Relaxed surfaces of NiMgTi3SnO10 (P2/m)

Miller indices refer to the conventional cell with roughly a = 10.1 Å, b = 3.8 Å, c = 9.8 Å, beta = 89.3°. A slab's termination, or an adsorbate's site, needn't be the most stable one. Unless it was free, the lattice is the bulk crystal's, which may come from another functional.

A (011) slab with OH added as an adsorbate (1 H, 6 Mg, 6 Ni, 61 O, 6 Sn and 18 Ti atoms, net moment 1 μB), relaxed in r2SCAN with the first 48 atoms held:
98
Lattice="10.0222 0 0 -0.0954 10.5261 0 0 0 24.0694" pbc="T T F"
O 5.616 3.925 6.134
O 2.298 8.317 6.134
O 5.381 9.501 6.119
O 9.624 4.119 6.219
O 9.4 9.358 6.326
O 2.493 3.218 6.458
Ni 7.45 3.02 6.61
Mg 7.562 8.426 6.648
O 6.116 7.116 6.712
Sn 4.2 7.939 6.693
O 6.111 1.692 6.925
O 8.907 1.76 6.861
Ti 0.73 2.742 6.94
Ti 4.277 2.691 6.92
O 8.899 6.942 6.886
Ti 0.678 7.964 6.957
O 3.849 6.079 7.314
O 3.86 0.979 7.434
O 1.09 0.96 7.477
Sn 5.734 5.348 7.542
Ti 5.634 0.104 7.583
Ti 9.373 0.175 7.597
Ti 9.441 5.362 7.577
O 1.108 6.228 7.565
O 7.584 4.474 7.945
Mg 2.494 4.885 8.04
O 7.387 9.94 7.984
Ni 2.391 10.307 8.077
O 4.049 9.079 8.335
O 0.753 3.706 8.471
O 4.243 3.664 8.451
O 0.823 8.952 8.469
O 9.444 0.315 9.633
O 5.524 0.401 9.637
O 5.689 5.523 9.576
O 9.409 5.591 9.639
Ni 7.523 4.452 9.986
Mg 7.484 9.791 10.002
O 2.5 4.754 10.123
O 2.37 10.208 10.071
Sn 4.228 9.295 10.347
Ti 0.668 3.999 10.44
Ti 4.303 3.963 10.418
Ti 0.598 9.274 10.434
O 6.141 3.129 10.483
O 8.906 3.131 10.494
O 8.857 8.365 10.459
O 6.116 8.516 10.495
Ti 5.724 1.528 11.148
Ti 9.351 1.493 11.131
O 1.114 2.367 11.09
O 3.878 2.379 11.103
Ti 9.322 6.736 11.135
O 3.828 7.525 11.14
O 1.051 7.65 11.146
Sn 5.719 6.731 11.269
O 7.524 0.725 11.421
O 7.546 5.761 11.51
Ni 2.499 1.047 11.591
Mg 2.447 6.233 11.556
O 4.521 5.114 11.919
O 0.559 5.184 11.917
O 0.528 10.423 11.927
O 4.339 0.011 11.968
O 9.225 1.773 13.088
O 5.852 1.851 13.094
O 8.978 6.956 13.108
O 6.016 6.904 13.338
Mg 7.52 0.528 13.487
O 2.511 6.017 13.549
O 2.428 1.001 13.636
Ni 7.523 5.714 13.564
Ti 0.654 5.304 13.932
O 8.832 9.735 13.931
Ti 0.587 0.089 14.007
Sn 4.293 0.08 14.005
Ti 4.404 5.429 13.967
O 8.874 4.556 14.057
O 6.224 4.575 14.153
O 6.072 9.885 14.202
Ti 9.271 2.711 14.625
Ti 5.76 2.774 14.628
O 3.98 3.792 14.58
Ti 9.242 8.027 14.614
O 1.081 3.696 14.652
O 3.77 8.832 14.682
O 1.022 9.073 14.746
Ni 2.623 2.496 14.892
Mg 2.386 7.535 14.942
O 7.522 2.299 15.139
O 0.538 6.629 15.195
Sn 5.702 8.135 15.18
O 0.308 1.339 15.351
O 4.439 1.562 15.367
O 4.411 6.497 15.405
O 7.726 7.634 15.446
O 5.534 8.705 17.054
H 6.372 8.606 17.513

A (011) slab with OH added as an adsorbate (1 H, 6 Mg, 6 Ni, 61 O, 6 Sn and 18 Ti atoms, net moment 1 μB), relaxed in r2SCAN with the first 48 atoms held:
98
Lattice="10.0222 0 0 -0.0954 10.5261 0 0 0 24.0694" pbc="T T F"
O 5.616 3.925 6.134
O 2.298 8.317 6.134
O 5.381 9.501 6.119
O 9.624 4.119 6.219
O 9.4 9.358 6.326
O 2.493 3.218 6.458
Ni 7.45 3.02 6.61
Mg 7.562 8.426 6.648
O 6.116 7.116 6.712
Sn 4.2 7.939 6.693
O 6.111 1.692 6.925
O 8.907 1.76 6.861
Ti 0.73 2.742 6.94
Ti 4.277 2.691 6.92
O 8.899 6.942 6.886
Ti 0.678 7.964 6.957
O 3.849 6.079 7.314
O 3.86 0.979 7.434
O 1.09 0.96 7.477
Sn 5.734 5.348 7.542
Ti 5.634 0.104 7.583
Ti 9.373 0.175 7.597
Ti 9.441 5.362 7.577
O 1.108 6.228 7.565
O 7.584 4.474 7.945
Mg 2.494 4.885 8.04
O 7.387 9.94 7.984
Ni 2.391 10.307 8.077
O 4.049 9.079 8.335
O 0.753 3.706 8.471
O 4.243 3.664 8.451
O 0.823 8.952 8.469
O 9.444 0.315 9.633
O 5.524 0.401 9.637
O 5.689 5.523 9.576
O 9.409 5.591 9.639
Ni 7.523 4.452 9.986
Mg 7.484 9.791 10.002
O 2.5 4.754 10.123
O 2.37 10.208 10.071
Sn 4.228 9.295 10.347
Ti 0.668 3.999 10.44
Ti 4.303 3.963 10.418
Ti 0.598 9.274 10.434
O 6.141 3.129 10.483
O 8.906 3.131 10.494
O 8.857 8.365 10.459
O 6.116 8.516 10.495
Ti 5.721 1.536 11.149
Ti 9.354 1.495 11.123
O 1.12 2.361 11.075
O 3.879 2.361 11.09
Ti 9.33 6.744 11.139
O 3.811 7.502 11.072
O 1.069 7.652 11.109
Sn 5.699 6.722 11.223
O 7.527 0.729 11.425
O 7.554 5.808 11.496
Ni 2.488 1.043 11.606
Mg 2.443 6.226 11.572
O 4.501 5.088 11.927
O 0.583 5.171 11.937
O 0.564 10.429 11.939
O 4.181 10.496 12.01
O 5.82 1.816 13.082
O 9.263 1.758 13.072
O 9.097 7.05 13.092
O 5.858 6.926 13.237
Mg 7.529 0.565 13.498
Ni 7.538 5.705 13.493
O 2.551 6.057 13.587
O 2.435 1.038 13.767
Ti 0.548 0.097 14.015
Sn 4.286 0.11 14.042
Ti 0.657 5.258 13.974
Ti 4.392 5.38 13.982
O 8.81 9.731 13.951
O 6.161 4.518 14.13
O 8.936 4.524 14.086
O 6.074 9.891 14.199
Ti 9.289 2.716 14.604
Ti 5.789 2.778 14.62
O 3.915 3.753 14.601
Ti 9.25 8.017 14.612
O 1.113 3.643 14.665
O 1.008 9.042 14.709
Mg 2.359 7.563 14.942
Sn 5.728 8.056 14.888
O 3.812 8.88 14.894
O 7.531 2.258 15.094
Ni 2.688 2.466 15.138
O 0.53 6.609 15.235
O 0.207 1.275 15.37
O 4.549 1.53 15.42
O 4.54 6.489 15.448
O 7.626 7.673 15.439
O 2.403 2.426 16.9
H 1.49 2.685 17.082

A (011) slab with OH added as an adsorbate (1 H, 6 Mg, 6 Ni, 61 O, 6 Sn and 18 Ti atoms, net moment 1 μB), relaxed in r2SCAN with the first 48 atoms held:
98
Lattice="10.0222 0 0 -0.0954 10.5261 0 0 0 24.0694" pbc="T T F"
O 5.616 3.925 6.134
O 2.298 8.317 6.134
O 5.381 9.501 6.119
O 9.624 4.119 6.219
O 9.4 9.358 6.326
O 2.493 3.218 6.458
Ni 7.45 3.02 6.61
Mg 7.562 8.426 6.648
O 6.116 7.116 6.712
Sn 4.2 7.939 6.693
O 6.111 1.692 6.925
O 8.907 1.76 6.861
Ti 0.73 2.742 6.94
Ti 4.277 2.691 6.92
O 8.899 6.942 6.886
Ti 0.678 7.964 6.957
O 3.849 6.079 7.314
O 3.86 0.979 7.434
O 1.09 0.96 7.477
Sn 5.734 5.348 7.542
Ti 5.634 0.104 7.583
Ti 9.373 0.175 7.597
Ti 9.441 5.362 7.577
O 1.108 6.228 7.565
O 7.584 4.474 7.945
Mg 2.494 4.885 8.04
O 7.387 9.94 7.984
Ni 2.391 10.307 8.077
O 4.049 9.079 8.335
O 0.753 3.706 8.471
O 4.243 3.664 8.451
O 0.823 8.952 8.469
O 9.444 0.315 9.633
O 5.524 0.401 9.637
O 5.689 5.523 9.576
O 9.409 5.591 9.639
Ni 7.523 4.452 9.986
Mg 7.484 9.791 10.002
O 2.5 4.754 10.123
O 2.37 10.208 10.071
Sn 4.228 9.295 10.347
Ti 0.668 3.999 10.44
Ti 4.303 3.963 10.418
Ti 0.598 9.274 10.434
O 6.141 3.129 10.483
O 8.906 3.131 10.494
O 8.857 8.365 10.459
O 6.116 8.516 10.495
Ti 9.342 1.489 11.123
O 1.124 2.374 11.067
O 3.864 2.385 11.093
Ti 9.327 6.738 11.13
O 3.825 7.515 11.113
Ti 5.711 1.545 11.239
Sn 5.713 6.726 11.209
O 1.051 7.654 11.159
O 7.55 0.749 11.451
O 7.558 5.765 11.486
Ni 2.501 1.045 11.581
Mg 2.45 6.232 11.56
O 4.491 5.136 11.919
O 0.569 5.199 11.94
O 0.534 10.428 11.921
O 4.212 10.486 11.974
O 5.723 1.756 13.144
O 9.325 1.799 13.085
O 8.948 6.989 13.128
O 6.054 6.917 13.233
Mg 7.507 0.671 13.542
Ni 7.534 5.688 13.511
O 2.442 1.036 13.63
O 2.54 6.097 13.58
Ti 0.651 5.356 13.948
Ti 4.415 5.383 13.923
O 8.824 9.796 13.937
Ti 0.603 0.159 13.973
Sn 4.378 0.237 13.991
O 6.212 4.527 13.992
O 8.877 4.58 14.079
O 6.13 9.946 14.306
O 3.915 3.823 14.543
Ti 9.298 2.734 14.622
Ti 9.211 8.101 14.611
O 1.09 3.771 14.689
O 3.837 8.923 14.733
O 1.006 9.117 14.706
Ni 2.586 2.507 14.93
Mg 2.358 7.658 14.855
Sn 5.741 8.101 14.871
O 7.577 2.224 15.049
Ti 5.768 2.923 15.046
O 0.519 6.707 15.188
O 0.378 1.389 15.353
O 4.629 6.504 15.422
O 4.395 1.593 15.472
O 7.653 7.766 15.49
O 5.822 3.75 16.646
H 5.583 4.677 16.771

A (011) slab (6 Mg, 6 Ni, 60 O, 6 Sn and 18 Ti atoms), relaxed in r2SCAN with the first 48 atoms held:
96
Lattice="10.0222 0 0 -0.0954 10.5261 0 0 0 24.0694" pbc="T T F"
O 5.616 3.925 6.134
O 2.298 8.317 6.134
O 5.381 9.501 6.119
O 9.624 4.119 6.219
O 9.4 9.358 6.326
O 2.493 3.218 6.458
Ni 7.45 3.02 6.61
Mg 7.562 8.426 6.648
O 6.116 7.116 6.712
Sn 4.2 7.939 6.693
O 6.111 1.692 6.925
O 8.907 1.76 6.861
Ti 0.73 2.742 6.94
Ti 4.277 2.691 6.92
O 8.899 6.942 6.886
Ti 0.678 7.964 6.957
O 3.849 6.079 7.314
O 3.86 0.979 7.434
O 1.09 0.96 7.477
Sn 5.734 5.348 7.542
Ti 5.634 0.104 7.583
Ti 9.373 0.175 7.597
Ti 9.441 5.362 7.577
O 1.108 6.228 7.565
O 7.584 4.474 7.945
Mg 2.494 4.885 8.04
O 7.387 9.94 7.984
Ni 2.391 10.307 8.077
O 4.049 9.079 8.335
O 0.753 3.706 8.471
O 4.243 3.664 8.451
O 0.823 8.952 8.469
O 9.444 0.315 9.633
O 5.524 0.401 9.637
O 5.689 5.523 9.576
O 9.409 5.591 9.639
Ni 7.523 4.452 9.986
Mg 7.484 9.791 10.002
O 2.5 4.754 10.123
O 2.37 10.208 10.071
Sn 4.228 9.295 10.347
Ti 0.668 3.999 10.44
Ti 4.303 3.963 10.418
Ti 0.598 9.274 10.434
O 6.141 3.129 10.483
O 8.906 3.131 10.494
O 8.857 8.365 10.459
O 6.116 8.516 10.495
Ti 9.356 1.494 11.131
O 1.118 2.362 11.079
O 3.881 2.364 11.085
Ti 9.33 6.745 11.136
O 3.812 7.504 11.078
O 1.071 7.653 11.11
Ti 5.721 1.53 11.152
Sn 5.7 6.723 11.225
O 7.523 0.739 11.448
O 7.558 5.81 11.5
Ni 2.5 1.041 11.584
Mg 2.444 6.227 11.569
O 4.499 5.09 11.934
O 0.578 5.177 11.94
O 0.519 10.427 11.932
O 4.237 10.497 11.994
O 5.777 1.83 13.12
O 9.27 1.789 13.099
O 9.104 7.068 13.101
O 5.88 6.94 13.237
Mg 7.532 0.606 13.531
Ni 7.537 5.709 13.493
O 2.441 1.017 13.626
O 2.543 6.075 13.586
Ti 0.584 0.128 13.994
Sn 4.289 0.143 14.027
Ti 0.651 5.316 13.972
Ti 4.39 5.386 13.989
O 8.821 9.79 14.008
O 6.163 4.509 14.128
O 8.934 4.536 14.104
O 6.08 9.936 14.248
Ti 9.295 2.749 14.631
Ti 9.252 8.053 14.614
Ti 5.747 2.8 14.653
O 1.121 3.726 14.698
O 3.919 3.806 14.672
O 1.031 9.074 14.683
Mg 2.372 7.589 14.925
Sn 5.73 8.08 14.878
O 3.814 8.905 14.866
Ni 2.579 2.472 14.959
O 7.531 2.27 15.111
O 0.533 6.661 15.244
O 0.396 1.372 15.353
O 4.407 1.565 15.434
O 7.632 7.702 15.44
O 4.548 6.518 15.451

A (011) slab (6 Mg, 6 Ni, 60 O, 6 Sn and 18 Ti atoms), relaxed in HSE06+D4 with the first 48 atoms held:
96
Lattice="10.0222 0 0 -0.0954 10.5261 0 0 0 24.0694" pbc="T T F"
O 5.616 3.925 6.134
O 2.298 8.317 6.134
O 5.381 9.501 6.119
O 9.624 4.119 6.219
O 9.4 9.358 6.326
O 2.493 3.218 6.458
Ni 7.45 3.02 6.61
Mg 7.562 8.426 6.648
O 6.116 7.116 6.712
Sn 4.2 7.939 6.693
O 6.111 1.692 6.925
O 8.907 1.76 6.861
Ti 0.73 2.742 6.94
Ti 4.277 2.691 6.92
O 8.899 6.942 6.886
Ti 0.678 7.964 6.957
O 3.849 6.079 7.314
O 3.86 0.979 7.434
O 1.09 0.96 7.477
Sn 5.734 5.348 7.542
Ti 5.634 0.104 7.583
Ti 9.373 0.175 7.597
Ti 9.441 5.362 7.577
O 1.108 6.228 7.565
O 7.584 4.474 7.945
Mg 2.494 4.885 8.04
O 7.387 9.94 7.984
Ni 2.391 10.307 8.077
O 4.049 9.079 8.335
O 0.753 3.706 8.471
O 4.243 3.664 8.451
O 0.823 8.952 8.469
O 9.444 0.315 9.633
O 5.524 0.401 9.637
O 5.689 5.523 9.576
O 9.409 5.591 9.639
Ni 7.523 4.452 9.986
Mg 7.484 9.791 10.002
O 2.5 4.754 10.123
O 2.37 10.208 10.071
Sn 4.228 9.295 10.347
Ti 0.668 3.999 10.44
Ti 4.303 3.963 10.418
Ti 0.598 9.274 10.434
O 6.141 3.129 10.483
O 8.906 3.131 10.494
O 8.857 8.365 10.459
O 6.116 8.516 10.495
Ti 5.724 1.54 11.128
Ti 9.344 1.501 11.106
O 1.1 2.375 11.064
O 3.897 2.375 11.077
Ti 9.321 6.756 11.111
O 3.816 7.508 11.059
O 1.062 7.664 11.094
Sn 5.7 6.727 11.194
O 7.524 0.746 11.408
O 7.561 5.841 11.461
Mg 2.441 6.241 11.538
Ni 2.498 1.05 11.563
O 4.503 5.09 11.904
O 0.584 5.18 11.917
O 0.501 10.429 11.906
O 4.253 10.505 11.975
O 9.099 7.079 13.049
O 5.814 1.831 13.065
O 9.254 1.778 13.054
O 5.866 6.926 13.191
Ni 7.543 5.698 13.445
Mg 7.516 0.579 13.476
O 2.424 0.973 13.614
O 2.554 6.06 13.551
Ti 0.554 0.12 13.946
Ti 0.663 5.287 13.93
Ti 4.407 5.385 13.946
O 8.808 9.774 13.943
Sn 4.273 0.112 13.993
O 8.955 4.52 14.044
O 6.166 4.496 14.071
O 6.062 9.921 14.209
Ti 9.242 8.05 14.548
Ti 9.281 2.737 14.575
Ti 5.756 2.798 14.577
O 3.942 3.796 14.585
O 0.997 9.071 14.628
O 1.113 3.705 14.65
Mg 2.33 7.599 14.832
Sn 5.733 8.064 14.818
O 3.808 8.868 14.792
Ni 2.602 2.472 14.891
O 7.529 2.29 15.057
O 0.523 6.647 15.159
O 0.333 1.35 15.291
O 4.432 1.556 15.353
O 4.596 6.492 15.398
O 7.635 7.702 15.366

A (011) slab with OH added as an adsorbate (1 H, 6 Mg, 6 Ni, 61 O, 6 Sn and 18 Ti atoms, net moment 1 μB), relaxed in HSE06+D4 with the first 48 atoms held:
98
Lattice="10.0222 0 0 -0.0954 10.5261 0 0 0 24.0694" pbc="T T F"
O 5.616 3.925 6.134
O 2.298 8.317 6.134
O 5.381 9.501 6.119
O 9.624 4.119 6.219
O 9.4 9.358 6.326
O 2.493 3.218 6.458
Ni 7.45 3.02 6.61
Mg 7.562 8.426 6.648
O 6.116 7.116 6.712
Sn 4.2 7.939 6.693
O 6.111 1.692 6.925
O 8.907 1.76 6.861
Ti 0.73 2.742 6.94
Ti 4.277 2.691 6.92
O 8.899 6.942 6.886
Ti 0.678 7.964 6.957
O 3.849 6.079 7.314
O 3.86 0.979 7.434
O 1.09 0.96 7.477
Sn 5.734 5.348 7.542
Ti 5.634 0.104 7.583
Ti 9.373 0.175 7.597
Ti 9.441 5.362 7.577
O 1.108 6.228 7.565
O 7.584 4.474 7.945
Mg 2.494 4.885 8.04
O 7.387 9.94 7.984
Ni 2.391 10.307 8.077
O 4.049 9.079 8.335
O 0.753 3.706 8.471
O 4.243 3.664 8.451
O 0.823 8.952 8.469
O 9.444 0.315 9.633
O 5.524 0.401 9.637
O 5.689 5.523 9.576
O 9.409 5.591 9.639
Ni 7.523 4.452 9.986
Mg 7.484 9.791 10.002
O 2.5 4.754 10.123
O 2.37 10.208 10.071
Sn 4.228 9.295 10.347
Ti 0.668 3.999 10.44
Ti 4.303 3.963 10.418
Ti 0.598 9.274 10.434
O 6.141 3.129 10.483
O 8.906 3.131 10.494
O 8.857 8.365 10.459
O 6.116 8.516 10.495
Ti 5.729 1.538 11.124
Ti 9.34 1.503 11.107
O 1.097 2.381 11.079
O 3.894 2.393 11.095
Ti 9.312 6.744 11.111
O 3.835 7.529 11.126
O 1.041 7.66 11.132
Sn 5.722 6.735 11.239
O 7.525 0.731 11.376
O 7.549 5.789 11.484
Mg 2.443 6.251 11.522
Ni 2.499 1.055 11.568
O 4.356 0.025 11.948
O 4.527 5.119 11.889
O 0.559 5.19 11.892
O 0.51 10.424 11.903
O 9.197 1.768 13.042
O 5.903 1.861 13.042
O 8.97 6.956 13.067
O 6.025 6.894 13.294
Mg 7.512 0.487 13.417
Ni 7.529 5.714 13.51
O 2.518 5.999 13.508
O 2.415 0.962 13.623
Ti 0.657 5.287 13.884
Ti 4.417 5.424 13.916
O 8.828 9.719 13.875
Ti 0.568 0.079 13.96
Sn 4.285 0.057 13.969
O 8.879 4.558 13.997
O 6.236 4.575 14.075
O 6.059 9.864 14.139
O 4.014 3.788 14.512
Ti 9.256 2.705 14.566
Ti 5.781 2.779 14.554
O 1.065 3.679 14.586
Ti 9.237 8.025 14.557
O 3.768 8.808 14.616
O 1 9.067 14.688
Ni 2.645 2.501 14.817
Mg 2.365 7.538 14.856
O 7.522 2.34 15.104
O 0.537 6.621 15.116
Sn 5.705 8.122 15.113
O 0.254 1.324 15.283
O 4.474 1.557 15.277
O 4.441 6.482 15.339
O 7.732 7.633 15.377
O 5.545 8.7 16.976
H 6.388 8.64 17.426
